Relaxed structures: Fm-3m Pt(111) on P-3m1 TiSe2(0001)

7 cells of Pt(111) on 4 of TiSe2(0001), with [3-1-2] along [11-20]; the film is strained by −3.7% and −3.7% in the plane and +5.0% along its normal. The learned potential PET-MAD placed the film on the substrate, for up to three pairs of terminations. DFT then relaxed up to 6 Å on each side of the interface, with the rest of the substrate held and the rest of the film rigid, and the same atoms of each slab alone.

The interface (Pt42Se16Ti8), relaxed in r2SCAN+rVV10:
66
Lattice="7.0923 0 0 -3.5461 6.1421 0 0 0 38.4" pbc="T T F"
Se 1.771 1.024 7.446
Se 5.317 1.024 7.446
Se -0.002 4.095 7.446
Se 3.544 4.095 7.446
Ti 1.765 3.06 8.965
Ti 5.311 3.06 8.965
Ti -0.008 6.131 8.965
Ti 3.538 6.131 8.965
Se -0.003 2.05 10.486
Se 3.543 2.05 10.486
Se -1.776 5.121 10.486
Se 1.77 5.121 10.486
Se 1.768 0.995 13.4
Se -0.006 4.081 13.406
Se 3.58 4.066 13.418
Se 5.337 1.025 13.451
Ti 1.784 3.064 14.855
Ti -3.521 6.112 14.906
Ti 0.01 6.108 14.886
Ti -1.762 3.065 14.952
Se 0.055 1.979 16.445
Se 3.53 2.072 16.439
Se -1.73 5.148 16.47
Se 1.727 5.058 16.451
Pt 0.511 1.608 18.89
Pt 3.067 2.444 18.88
Pt 1.063 4.256 18.886
Pt -1.028 5.936 18.902
Pt 5.081 0.707 19.073
Pt -1.504 3.337 19.078
Pt 3.563 5.097 19.051
Pt 1.514 0.699 21.308
Pt 2.035 3.321 21.294
Pt 0.001 5.082 21.346
Pt 4.046 1.571 21.414
Pt -0.497 2.447 21.417
Pt 4.562 4.202 21.457
Pt 2.535 5.955 21.455
Pt 0.989 4.173 23.744
Pt 5.037 0.667 23.811
Pt 0.488 1.541 23.761
Pt 3.006 2.423 23.759
Pt -1.541 3.3 23.814
Pt 3.52 5.052 23.806
Pt -1.037 5.933 23.75
Pt 1.381 0.537 26.18
Pt 3.913 1.415 26.18
Pt -0.646 2.292 26.18
Pt 1.887 3.17 26.18
Pt 4.42 4.047 26.18
Pt -0.139 4.925 26.18
Pt 2.394 5.802 26.18
Pt -0.135 0.826 28.552
Pt 2.398 1.703 28.552
Pt 4.931 2.58 28.552
Pt 0.372 3.458 28.552
Pt 2.905 4.335 28.552
Pt -1.655 5.213 28.552
Pt 0.878 6.09 28.552
Pt 2.902 0.237 30.972
Pt 5.435 1.115 30.972
Pt 0.875 1.992 30.972
Pt 3.408 2.87 30.972
Pt -1.151 3.747 30.972
Pt 1.382 4.625 30.972
Pt 3.915 5.502 30.972

The strained slab of Fm-3m Pt(111) alone (Pt42), relaxed in r2SCAN+rVV10:
42
Lattice="7.0923 0 0 -3.5461 6.1421 0 0 0 25.6" pbc="T T F"
Pt 2.76 0.044 6.828
Pt 5.293 0.921 6.828
Pt 0.734 1.798 6.828
Pt 3.267 2.676 6.828
Pt -1.292 3.553 6.828
Pt 1.241 4.431 6.828
Pt 3.773 5.308 6.828
Pt 1.608 0.774 9.245
Pt 4.141 1.652 9.245
Pt -0.418 2.529 9.245
Pt 2.115 3.407 9.245
Pt -2.444 4.284 9.245
Pt 0.088 5.162 9.244
Pt 2.621 6.039 9.245
Pt 5.082 0.701 11.626
Pt 0.523 1.578 11.626
Pt 3.056 2.456 11.626
Pt -1.504 3.333 11.626
Pt 1.029 4.21 11.626
Pt 3.562 5.088 11.626
Pt -0.997 5.965 11.626
Pt 1.382 0.523 14.016
Pt 3.915 1.4 14.016
Pt -0.644 2.278 14.016
Pt 1.889 3.155 14.016
Pt 4.422 4.033 14.016
Pt -0.138 4.91 14.016
Pt 2.395 5.787 14.016
Pt -0.134 0.811 16.388
Pt 2.399 1.688 16.388
Pt 4.932 2.566 16.388
Pt 0.373 3.443 16.388
Pt 2.906 4.321 16.388
Pt -1.653 5.198 16.388
Pt 0.88 6.076 16.388
Pt 2.903 0.223 18.808
Pt 5.436 1.1 18.808
Pt 0.877 1.978 18.808
Pt 3.41 2.855 18.808
Pt -1.15 3.733 18.808
Pt 1.383 4.61 18.808
Pt 3.916 5.488 18.808
